Relaxed structures from a DFT study of Zr4Al3 (P6/mmm)

They can include metastable forms and reference structures, such as a clean host or a free molecule. Learned potentials proposed many of the starting structures, and made any amorphous part.

A crystal (Zr4Al3), relaxed in rev-vdW-DF2:
{"group": "P6/mmm", "cell": {"a": 5.425, "c": 5.37}, "sites": [["Al", "3f", 0, 0.5, 0], ["Zr", "2d", "1/3", "2/3", 0.5], ["Zr", "2e", 0, 0, 0.2602]]}
